Relaxed structures: amorphous Ni50Au40P10

A learned potential made each cell by melting and quenching, and DFT then relaxed it at 0 K.

A cell of the glass, with its volume free (40 Au, 50 Ni and 10 P atoms), relaxed in r2SCAN:
100
Lattice="11.1298 0 0 0 11.1298 0 0 0 11.1298" pbc="T T T"
Au 3.075 1.273 0.224
Ni 7.92 1.47 0.171
Au 6.711 6.522 0.311
Ni 5.714 0.422 0.55
Au 5.088 3.265 0.646
Ni 9.728 10.908 0.561
Au 2.349 3.978 0.758
Ni 8.478 8.593 0.815
Au 7.909 4.062 0.889
Au 11.028 7.463 0.856
Au 10.744 4.446 1.039
Au 3.732 6.663 1.041
Ni 1.201 10.777 1.121
P 7.621 10.622 1.162
Au 3.876 10.056 1.471
Ni 9.637 2.2 1.714
Ni 1.212 2.025 2.195
Au 8.937 6.322 2.308
P 10.77 0.453 2.354
Au 5.778 8.006 2.372
Ni 10.433 9.486 2.439
Au 6.797 2.044 2.607
Au 1.42 5.918 2.614
Au 1.8 8.71 2.625
Au 6.06 5.122 2.81
Ni 6.229 10.498 2.788
Au 4.071 1.378 2.891
Ni 8.593 0.142 3.015
Au 3.497 4.17 3.319
Au 8.208 8.714 3.486
Au 8.615 3.936 3.709
Au 3.75 6.945 3.908
Ni 1.26 11.091 3.863
Au 0.235 3.896 4.037
Ni 10.218 1.585 4.077
P 1.996 2.097 4.176
Au 10.861 7.632 4.166
Au 3.98 9.782 4.193
Ni 7.586 6.329 4.588
Ni 5.755 0.603 4.732
Ni 10.268 10.161 4.938
Au 5.37 3.129 5.044
Ni 7.762 1.852 5.052
Ni 1.927 8.519 5.246
Au 5.964 8.248 5.252
Ni 7.74 10.417 5.373
Ni 3.025 0.697 5.504
Au 1.844 5.871 5.556
Ni 2.822 3.272 5.827
Au 9.892 5.708 5.776
P 9.361 0.786 5.926
Ni 0.718 1.548 5.899
Ni 8.935 8.202 5.905
P 1.191 10.354 6.038
Ni 9.713 2.948 6.051
Au 4.808 5.723 6.141
Au 7.498 4.325 6.377
P 4.882 0.048 6.543
Ni 0.62 3.954 6.724
Ni 3.343 9.75 6.836
Ni 11.125 8.523 6.863
Ni 7.191 6.866 7.013
Ni 6.31 1.506 7.091
P 7.637 9.03 7.369
Ni 10.63 10.934 7.35
Ni 8.178 0.007 7.617
Ni 3.818 1.642 7.63
Ni 1.793 0.444 7.795
Ni 2.753 4.847 7.84
Au 2.34 7.647 7.773
P 1.903 2.684 7.862
Au 5.244 3.72 7.927
Ni 0.442 6.007 7.865
Ni 8.398 2.486 8.034
Ni 9.761 4.435 8.001
Ni 9.415 7.011 8.025
Au 4.989 7.761 8.097
Ni 10.88 2.115 8.166
Ni 5.951 10.254 8.219
Ni 9.422 9.386 8.684
Au 7.648 5.344 9.131
P 7.151 1.092 9.222
Ni 0.719 3.977 9.289
Ni 0.229 7.975 9.294
Ni 7.399 7.983 9.293
Au 3.56 10.552 9.332
Ni 9.448 0.793 9.488
Ni 5.096 1.528 9.614
Ni 3.177 3.171 9.569
Au 0.478 10.497 9.749
Ni 6.843 3.131 9.879
Au 4.667 5.481 9.872
Ni 10.212 5.761 9.981
Ni 9.441 3.282 10.085
Au 1.899 6.046 10.097
P 9.386 7.777 10.152
Ni 7.581 10.315 10.169
Au 5.357 8.86 10.636
Au 0.37 1.918 10.833
Au 2.23 8.681 10.841

A cell of the glass, with its volume free (40 Au, 50 Ni and 10 P atoms), relaxed in r2SCAN:
100
Lattice="11.1655 0 0 0 11.1655 0 0 0 11.1655" pbc="T T T"
Au 1.922 0.659 0.125
Au 7.591 8.457 0.074
Au 3.66 3.06 0.225
Au 7.717 0.362 0.317
Au 0.789 3.176 0.523
Au 5.168 5.364 0.479
Au 9.004 3.901 1.086
Ni 2.616 5.416 1.244
Ni 1.322 9.584 1.247
Ni 5.332 7.977 1.304
Au 3.856 10.164 1.354
Ni 10.75 1.216 1.546
Au 10.916 7.54 1.509
Au 5.377 1.276 1.709
Au 7.522 6.208 1.906
Ni 11.148 5.078 1.97
Ni 6.501 10.011 1.955
Ni 8.89 9.211 2.137
P 10.733 10.387 2.122
Au 2.699 1.508 2.607
Au 8.459 1.761 2.649
Au 6.337 3.739 2.593
Au 2.7 7.73 2.551
Ni 3.807 3.939 2.773
P 1.76 4.646 3.085
Ni 0.347 2.952 3.202
Au 4.954 6.255 3.204
Ni 6.754 8.055 3.457
Ni 0.301 9.002 3.615
Ni 2.498 10.147 3.58
Ni 4.88 9.652 3.704
Ni 0.596 0.55 3.844
Au 9.336 4.513 3.778
Ni 6.537 0.571 3.923
Ni 0.618 6.393 3.924
Au 9.365 7.356 3.918
P 7.641 9.913 3.88
Ni 9.554 10.881 3.854
Ni 4.734 2.162 4.259
Ni 2.91 5.635 4.632
Ni 2.475 3.191 4.682
Ni 7.239 2.965 4.798
Ni 9.664 2.035 4.854
Ni 2.165 7.991 4.97
P 4.767 0.144 5.117
Ni 4.957 4.392 5.052
Au 7.192 5.845 5.132
Ni 2.689 0.794 5.229
P 0.591 2.301 5.339
P 1.2 9.955 5.43
Ni 0.129 4.482 5.519
Au 5.202 7.882 5.594
Ni 8.157 0.038 5.747
Ni 7.787 8.584 5.679
Ni 10.208 9.294 5.747
Ni 3.472 9.687 5.808
P 1.326 6.33 6.046
Ni 11.017 0.379 6.223
Ni 6.204 1.334 6.307
Ni 8.839 4.274 6.355
P 8.294 2.174 6.543
Au 9.924 6.682 6.543
Ni 4.155 2.619 6.61
Ni 2.329 4.422 6.778
Ni 6.465 3.796 6.943
Ni 1.83 2.04 7.041
Ni 3.33 6.714 7.016
Ni 4.297 0.221 7.24
Ni 10.493 2.679 7.191
P 4.419 4.704 7.187
Ni 1.151 8.352 7.16
Ni 5.88 6.219 7.35
P 8.579 9.81 7.305
Ni 6.31 9.909 7.362
Ni 1.917 10.711 7.374
Ni 9.071 0.744 8.01
Ni 0.986 6.011 8.097
Ni 10.543 9.955 8.107
Au 3.829 8.983 8.234
Au 7.864 7.615 8.268
Ni 8.014 2.908 8.541
Au 9.903 4.746 8.687
Au 0.417 0.947 8.948
Au 6.197 1.092 8.864
Ni 5.044 3.535 8.938
Au 1.263 3.586 9.017
Au 3.343 1.58 9.086
Au 10.617 7.745 9.195
Ni 7.906 10.154 9.296
Au 7.128 5.131 9.357
Au 3.289 5.48 9.48
Au 5.465 7.33 9.691
Au 1.512 9.571 9.688
Au 5.442 10.077 10.305
Au 9.597 2.074 10.355
Au 0.807 5.871 10.708
Au 10.095 10.113 10.823
Au 9.179 6.241 10.914
Au 6.661 2.924 10.964
Au 3.061 7.793 11.027

A cell of the glass, with its volume free (40 Au, 50 Ni and 10 P atoms), relaxed in r2SCAN:
100
Lattice="11.1243 0 0 0 11.1243 0 0 0 11.1243" pbc="T T T"
P 0.528 5.926 0.113
Ni 8.042 1.775 0.344
Au 5.207 5.836 0.336
P 8.863 9.588 0.281
Ni 10.119 0.27 0.493
Ni 1.7 7.794 0.485
Ni 10.037 7.337 0.565
Ni 4.293 0.048 0.929
Ni 6.341 3.55 0.942
Ni 9.851 5.004 1.033
Ni 10.396 2.594 1.12
Ni 3.861 3.863 1.196
Ni 7.84 7.989 1.273
Ni 2.503 1.783 1.376
Ni 1.281 4.188 1.397
P 6.266 0.726 1.64
Ni 1.144 10.832 1.641
P 8.448 3.439 1.789
Ni 7.535 5.436 1.847
Au 3.587 8.905 1.883
Ni 6.024 9.752 2.05
Ni 10.088 9.294 2.177
Ni 8.274 11.062 2.17
Ni 0.593 6.549 2.321
Ni 4.714 2.02 2.351
Au 3.137 6.115 2.358
P 1.056 8.711 2.378
Au 5.755 7.199 2.648
P 10.423 0.379 2.687
Ni 7.019 2.239 2.986
Ni 0.806 1.844 3.073
Au 9.335 6.766 3.121
Au 3.113 0.238 3.419
Ni 9.36 2.072 3.42
Au 10.801 4.186 3.412
Au 5.533 4.436 3.395
Au 2.753 3.513 3.507
Au 7.806 8.929 3.753
Ni 8.174 4.267 3.918
Ni 0.632 10.282 3.949
Ni 6.435 0.141 4.076
Ni 2.18 8.051 4.069
Au 4.93 9.176 4.466
Au 1.422 5.692 4.755
Au 4.84 2.122 4.946
Au 9.029 11.041 4.948
Au 7.082 6.482 4.99
Au 4.245 6.48 5.155
Au 10.76 8.323 5.267
Au 1.834 1.799 5.471
Au 7.598 2.241 5.569
Au 9.761 5.687 5.589
Au 2.579 9.889 5.801
Au 10.309 2.797 5.891
Ni 7.154 9.544 6.162
Au 3.169 4.121 6.309
Au 6.106 4.379 6.442
Au 0.126 11.056 6.468
Au 5.092 11.07 6.585
Au 2.083 7.281 6.827
Au 5.025 8.335 7.25
Ni 9.404 9.437 7.335
P 7.981 11.066 7.466
Au 0.569 4.804 7.617
Ni 10.416 7.134 7.601
Au 7.792 7.246 7.563
Au 8.761 4.528 7.798
Au 4.716 2.359 7.89
Au 2.452 0.683 7.957
Ni 8.844 1.889 8.058
Ni 0.195 2.178 8.198
Ni 1.887 9.319 8.267
Ni 2.983 5.488 8.462
Au 5.502 5.963 8.63
Ni 2.311 3.197 8.681
Ni 7.028 9.502 8.687
P 10.985 8.845 8.756
Ni 6.716 0.943 8.866
Ni 0.172 10.997 9.051
Ni 1.087 7.061 9.32
Au 6.785 3.473 9.381
Au 4.731 10.511 9.38
Ni 8.914 10.934 9.519
Ni 10.151 5.838 9.63
Au 3.513 7.797 9.624
Ni 9.042 8.286 9.626
P 10.058 1.734 9.944
Ni 4.325 3.902 9.96
Ni 3.435 1.52 10.17
Ni 0.394 3.884 10.168
Ni 9.11 3.63 10.283
Au 7.788 6.071 10.452
Ni 1 1.491 10.634
Au 2.308 10.278 10.626
Ni 2.612 5.537 10.807
Ni 5.602 1.686 10.868
P 2.389 3.255 10.863
Au 5.862 8.4 10.853
Ni 11.045 9.318 10.851
Ni 6.987 10.671 11.012

A cell of the glass, with its volume free (40 Au, 50 Ni and 10 P atoms), relaxed in r2SCAN:
100
Lattice="11.1316 0 0 0 11.1316 0 0 0 11.1316" pbc="T T T"
Ni 5.464 5.127 0.326
P 1.856 5.36 0.332
Ni 9.579 10.931 0.292
Ni 10.846 2.124 0.418
Ni 7.719 5.815 0.527
Ni 2.914 7.336 0.508
Ni 5.792 7.738 0.534
Ni 9.331 4.072 0.563
Ni 8.395 1.779 1.03
Au 0.065 9.081 0.967
Au 6.648 11.053 1.027
Ni 1.347 0.249 1.176
Ni 3.118 3.474 1.318
Ni 0.418 6.616 1.399
Ni 5.213 2.106 1.481
Au 8.198 8.211 1.517
Au 3.563 9.759 1.603
Ni 0.561 4.142 1.659
P 4.54 6.492 1.715
P 10.263 0.879 2.127
P 3.185 1.283 2.059
Au 7.106 3.87 2.13
Ni 2.562 5.718 2.361
Au 9.429 5.609 2.594
Ni 6.525 6.438 2.645
Ni 8.804 10.494 2.63
Ni 9.732 2.968 2.667
Ni 0.998 1.987 2.863
Ni 4.741 4.63 2.857
Au 5.966 9.079 2.916
Au 1.845 8.235 3.077
Ni 4.849 0.401 3.295
Ni 0.161 10.49 3.336
Au 7.299 1.346 3.378
Au 10.194 8.134 3.434
P 1.656 4.019 3.542
Ni 2.436 11.13 3.63
Ni 4.222 7.068 3.733
Ni 3.279 2.628 3.761
Ni 0.748 5.98 3.909
Ni 10.026 1.272 4.348
Au 8.243 4.019 4.62
Ni 10.967 3.689 4.668
Ni 3.163 4.996 4.732
Au 7.571 7.733 4.743
Au 5.537 2.975 4.788
Au 4.041 9.32 4.894
Au 5.755 5.663 5.2
Au 9.147 9.97 5.195
Ni 1.393 1.774 5.287
Ni 1.561 9.557 5.293
Au 6.435 10.613 5.322
Au 9.836 6.178 5.421
Ni 2.394 7.222 5.388
P 0.207 11.118 5.519
Au 3.78 0.858 5.722
Au 8.058 1.699 6.058
Ni 1.159 5.311 6.186
Ni 2.945 3.287 6.496
P 0.679 3.262 6.761
Ni 9.651 3.711 6.768
Au 0.264 8.042 6.837
Ni 10.573 1.436 6.943
Au 5.686 7.95 6.902
Au 7.716 5.364 7.114
Au 3.614 5.754 7.228
Au 5.616 2.058 7.392
Au 8.568 8.108 7.408
Au 2.926 8.779 7.446
Ni 0.937 10.627 7.531
Au 8.777 10.854 7.793
Au 10.45 5.811 8.117
Au 6.105 10.475 8.054
Ni 1.525 1.846 8.261
Au 3.471 0.222 8.393
Ni 7.903 2.817 8.355
Ni 1.659 4.413 8.399
Au 5.714 4.506 8.701
Ni 3.635 2.824 8.885
Ni 10.672 3.21 8.902
Au 1.512 7.02 9.31
Au 10.606 9.334 9.309
Ni 10.447 0.813 9.369
Au 7.006 6.842 9.428
Au 4.341 7.364 9.433
Ni 8.631 4.759 9.555
Ni 7.806 0.829 9.931
Ni 5.499 1.377 9.91
Ni 3.422 4.968 10.068
Au 7.815 9.357 10.134
P 9.053 2.546 10.168
Au 2.1 9.614 10.243
P 1.214 1.093 10.288
Au 4.9 9.908 10.403
Ni 1.709 3.206 10.465
Ni 0.043 4.969 10.452
Au 9.706 7.053 10.608
Ni 6.949 3.267 10.741
P 4.638 3.176 10.791
Ni 3.289 1.263 11.003

A cell of the glass, with its volume free (40 Au, 50 Ni and 10 P atoms), relaxed in r2SCAN:
100
Lattice="11.1455 0 0 0 11.1455 0 0 0 11.1455" pbc="T T T"
Ni 8.286 7.4 0.14
Ni 5.475 10.306 0.105
Ni 4.48 5.806 0.412
Ni 10.976 2.096 0.591
Ni 5.799 7.996 0.644
Ni 6.917 5.243 0.723
P 3.542 7.866 0.662
Au 3.191 0.401 1.054
Ni 10.916 7.163 1.064
Ni 0.572 4.321 1.195
Au 8.91 0.748 1.549
Ni 2.195 6.25 1.527
Ni 3.121 4.017 1.606
Ni 1.74 8.69 1.646
P 5.984 0.54 1.82
Au 9.242 5.373 1.823
Au 0.311 10.883 1.825
Ni 4.208 9.39 2.038
Au 9.225 9.035 2.083
Au 7.28 3.013 2.21
Ni 6.678 9.724 2.245
Ni 4.664 2.172 2.329
Au 1.596 2.229 2.522
Ni 5.311 4.596 2.487
Ni 4.488 7.012 2.486
Au 7.068 7.132 2.647
Au 10.168 3.042 3.029
P 0.797 7.08 3.003
P 3.417 5.331 3.346
Ni 1.244 4.912 3.48
Ni 7.272 0.833 3.627
Au 2.435 10.423 3.572
Ni 4.983 0.04 3.658
Ni 0.23 9.015 3.69
Ni 2.702 7.627 4.044
Au 9.889 0.425 4.154
Au 7.601 4.94 4.17
Au 9.395 7.236 4.195
Au 5.247 8.65 4.331
Ni 5.208 5.906 4.527
Au 3.279 1.769 4.59
Au 7.869 9.687 4.627
Au 5.768 2.874 4.664
Ni 0.606 6.856 5.233
Au 10.197 4.77 5.27
Au 8.469 2.541 5.401
Ni 2.904 5.398 5.489
Au 1.322 3.356 5.604
Au 0.955 0.539 5.739
Ni 1.759 9.274 5.753
Au 7.152 7.39 5.963
Au 10.329 9.373 6.005
Au 4.041 10.479 5.987
Au 6.663 0.361 6.33
P 2.416 7.354 6.325
Ni 4.498 7.293 6.395
Au 5.05 4.629 6.805
Au 7.854 4.949 6.948
Ni 9.664 7.036 6.851
Au 9.325 0.602 7.117
Au 4.476 1.956 7.081
Ni 5.705 9.139 7.375
Ni 0.734 7.914 7.547
Ni 8.178 9.248 7.592
Au 0.196 5.308 7.797
Au 0.473 2.013 8.007
Ni 3.064 8.852 8.02
Au 2.574 0.275 8.105
Au 2.612 3.791 8.083
Ni 5.998 6.65 8.106
Ni 2.808 6.349 8.207
Au 9.268 3.245 8.392
Ni 10.462 9.869 8.544
Au 6.586 2.381 8.734
Ni 8.326 6.879 8.765
Ni 6.772 10.942 8.95
P 4.813 9.883 9.164
Ni 4.626 5.061 9.298
P 1.148 9.07 9.353
Ni 7.241 4.746 9.46
Ni 10.659 7.379 9.524
Ni 6.664 8.581 9.587
P 8.88 8.805 9.61
Ni 4.592 0.883 9.703
Ni 4.344 7.614 9.73
Au 9.262 0.72 9.885
Ni 0.252 3.712 9.948
P 6.251 6.477 10.247
Au 0.88 0.262 10.294
Ni 9.513 5.411 10.31
Ni 1.898 7.362 10.401
Ni 2.464 4.956 10.461
Ni 2.994 9.633 10.468
Au 2.516 2.445 10.565
P 0.473 5.73 10.714
Ni 10.525 9.34 10.999
Ni 6.796 1.221 11.104
Au 8.687 3.176 11.079
Au 5.175 3.28 11.117
Ni 7.894 9.999 11.142

A cell of the glass, with its volume free (40 Au, 50 Ni and 10 P atoms), relaxed in r2SCAN:
100
Lattice="11.1598 0 0 0 11.1598 0 0 0 11.1598" pbc="T T T"
Ni 8.507 10.281 0.126
P 8.659 1.279 0.176
Ni 6.438 0.839 0.283
P 0.851 4.287 0.369
Ni 10.26 2.849 0.559
Au 0.271 7.244 0.661
Au 3.421 7.825 0.715
Ni 3.543 1.247 0.831
Ni 5.324 3.054 0.813
Ni 7.731 3.091 0.76
Ni 4.435 5.411 0.776
Ni 10.569 0.491 1.31
Au 8.967 5.263 1.317
P 1.675 0.18 1.537
Ni 1.307 2.323 1.624
Ni 2.115 5.413 1.711
Au 6.194 7.307 1.744
Ni 4.264 10.274 1.75
Au 9.678 9.076 2.059
Ni 1.151 9.382 2.09
Ni 6.499 4.779 2.2
Ni 8.349 1.162 2.334
Au 6.919 10.08 2.295
Ni 11.146 4.171 2.435
Ni 5.342 1.267 2.52
Au 3.47 3.367 2.609
P 10.468 2.103 2.838
P 6.777 2.755 2.76
Ni 2.919 0.886 3.171
Au 10.701 6.504 3.162
Ni 4.541 8.472 3.245
Ni 8.779 3.472 3.302
Au 2.22 7.437 3.262
Ni 0.438 0.236 3.498
Au 4.568 5.764 3.546
Au 8.072 6.142 3.874
Ni 1.065 2.593 4.05
Au 1.823 4.99 4.325
Au 8.976 10.611 4.294
Au 5.13 10.748 4.394
Au 11.092 8.793 4.471
Au 2.532 9.879 4.497
Ni 7.381 1.609 4.637
Ni 6.719 4.09 4.649
Au 6.787 8.439 4.589
Ni 10.519 4.12 4.845
Ni 9.98 1.729 4.968
Au 4.851 2.397 4.965
P 8.563 3.312 5.599
Au 3.91 7.616 5.593
Au 2.469 1.389 5.674
Au 10.233 6.366 5.88
Au 0.338 10.968 6.055
Au 3.956 4.8 6.185
Au 6.458 6.139 6.263
Au 7.155 10.649 6.326
Au 1.303 3.762 6.691
Au 8.41 8.094 6.925
Ni 8.36 1.635 7.042
Au 4.488 0.24 7.069
Ni 7.18 3.769 7.246
Ni 9.755 4.188 7.2
Au 0.046 8.489 7.237
Au 2.641 9.447 7.337
Ni 9.445 10.591 7.51
Ni 4.851 2.821 7.573
Au 5.669 8.621 7.558
Au 10.833 1.795 7.729
P 6.488 1.615 8.133
Au 3.413 6.745 8.214
Au 0.544 5.866 8.263
Ni 5.471 5.082 8.435
Au 2.421 1.642 8.456
Ni 3.073 4.207 8.692
Au 8.19 5.844 8.743
Ni 0.731 10.616 8.805
Ni 7.749 9.235 9.142
Ni 5.898 10.839 9.091
Ni 8.029 0.634 9.322
Au 9.078 3.267 9.439
Ni 10.072 7.759 9.404
Ni 0.76 3.414 9.534
Ni 4.056 9.175 9.528
P 9.777 9.93 9.477
Au 1.587 8.217 9.641
Ni 6.547 3.114 9.676
Ni 4.554 1.747 9.838
Ni 10.315 0.856 10.028
Au 5.672 7.197 9.955
P 4.689 4.17 10.187
Ni 10.413 5.275 10.393
Ni 2.127 5.731 10.433
Ni 1.348 1.152 10.678
P 4.541 10.875 10.788
Ni 2.837 3.368 11.048
Ni 6.736 5.143 10.955
Au 8.276 7.559 11.146
Ni 6.12 9.421 11.109
Ni 0.015 9.772 11.08
Ni 2.458 10.185 11.075
